Relaxed surfaces of ZnPt3 (Pm-3m)

Miller indices refer to the conventional cell with roughly a = 3.9 Å. A slab's termination, or an adsorbate's site, needn't be the most stable one. Unless it was free, the lattice is the bulk crystal's, which may come from another functional.

A (111) slab (12 Pt and 4 Zn atoms), relaxed in RPBE:
16
Lattice="5.5929 0 0 2.7964 4.8436 0 0 0 21.0698" pbc="T T F"
Zn 5.593 3.229 7.056
Pt 1.407 0.813 7.163
Pt 4.186 0.813 7.163
Pt 2.796 3.219 7.163
Zn 2.796 1.615 9.39
Pt 5.593 1.622 9.416
Pt 4.201 4.033 9.416
Pt 6.985 4.033 9.416
Zn 0 0 11.68
Pt 4.201 2.425 11.654
Pt 6.985 2.425 11.654
Pt 5.593 4.836 11.654
Pt 1.389 0.802 13.907
Pt 4.204 0.802 13.907
Pt 2.796 3.24 13.907
Zn 5.593 3.229 14.014

A (111) slab with H added as an adsorbate (1 H, 12 Pt and 4 Zn atoms), relaxed in RPBE with the first 8 atoms held:
17
Lattice="5.5929 0 0 2.7964 4.8436 0 0 0 21.0698" pbc="T T F"
Zn 5.593 3.229 5.806
Pt 1.407 0.813 5.913
Pt 4.186 0.813 5.913
Pt 2.796 3.219 5.913
Zn 2.796 1.615 8.14
Pt 5.593 1.622 8.166
Pt 4.201 4.033 8.166
Pt 6.985 4.033 8.166
Zn 0 0 10.411
Pt 4.198 2.424 10.407
Pt 6.988 2.424 10.407
Pt 5.593 4.839 10.407
Pt 1.351 0.78 12.687
Pt 4.242 0.78 12.687
Zn 5.593 3.229 12.747
Pt 2.796 3.284 12.687
H 2.796 1.615 13.45

A (111) slab with H added as an adsorbate (1 H, 12 Pt and 4 Zn atoms), relaxed in RPBE with the first 8 atoms held:
17
Lattice="5.5929 0 0 2.7964 4.8436 0 0 0 21.0698" pbc="T T F"
Zn 5.593 3.229 5.806
Pt 1.407 0.813 5.913
Pt 4.186 0.813 5.913
Pt 2.796 3.219 5.913
Zn 2.796 1.615 8.14
Pt 5.593 1.622 8.166
Pt 4.201 4.033 8.166
Pt 6.985 4.033 8.166
Pt 4.198 2.423 10.405
Pt 6.988 2.424 10.405
Pt 5.593 4.84 10.405
Zn 0 0 10.455
Pt 1.41 0.814 12.696
Pt 4.183 0.814 12.696
Pt 2.796 3.215 12.696
Zn 5.592 3.229 12.736
H 2.801 4.841 13.594

A (111) slab with H added as an adsorbate (1 H, 12 Pt and 4 Zn atoms), relaxed in RPBE with the first 8 atoms held:
17
Lattice="5.5929 0 0 2.7964 4.8436 0 0 0 21.0698" pbc="T T F"
Zn 5.593 3.229 5.806
Pt 1.407 0.813 5.913
Pt 4.186 0.813 5.913
Pt 2.796 3.219 5.913
Zn 2.796 1.615 8.14
Pt 5.593 1.622 8.166
Pt 4.201 4.033 8.166
Pt 6.985 4.033 8.166
Pt 4.17 2.407 10.411
Pt 6.955 2.395 10.413
Pt 5.552 4.826 10.413
Zn 8.367 4.831 10.428
Pt 4.146 0.759 12.647
Pt 2.73 3.211 12.647
Zn 5.546 3.202 12.746
Pt 1.316 0.76 12.756
H 0.93 0.537 14.272

A (111) slab with S added as an adsorbate (12 Pt, 1 S and 4 Zn atoms), relaxed in RPBE with the first 8 atoms held:
17
Lattice="5.5929 0 0 2.7964 4.8436 0 0 0 21.0698" pbc="T T F"
Zn 5.593 3.229 5.806
Pt 1.407 0.813 5.913
Pt 4.186 0.813 5.913
Pt 2.796 3.219 5.913
Zn 2.796 1.615 8.14
Pt 5.593 1.622 8.166
Pt 4.201 4.033 8.166
Pt 6.985 4.033 8.166
Pt 2.796 0.016 10.422
Pt 1.412 2.414 10.422
Pt 4.181 2.414 10.422
Zn 0 0 10.473
Zn 5.593 3.229 12.598
Pt 1.423 0.821 12.786
Pt 4.17 0.821 12.786
Pt 2.796 3.2 12.786
S 0 0 14.404

A (111) slab with S added as an adsorbate (12 Pt, 1 S and 4 Zn atoms), relaxed in RPBE with the first 8 atoms held:
17
Lattice="5.5929 0 0 2.7964 4.8436 0 0 0 21.0698" pbc="T T F"
Zn 5.593 3.229 5.806
Pt 1.407 0.813 5.913
Pt 4.186 0.813 5.913
Pt 2.796 3.219 5.913
Zn 2.796 1.615 8.14
Pt 5.593 1.622 8.166
Pt 4.201 4.033 8.166
Pt 6.985 4.033 8.166
Zn 0 0 10.403
Pt 2.796 0.016 10.42
Pt 1.412 2.414 10.42
Pt 4.181 2.414 10.42
Zn 5.593 3.229 12.561
Pt 1.345 0.777 12.795
Pt 4.248 0.777 12.795
Pt 2.796 3.291 12.795
S 2.796 1.615 14.323
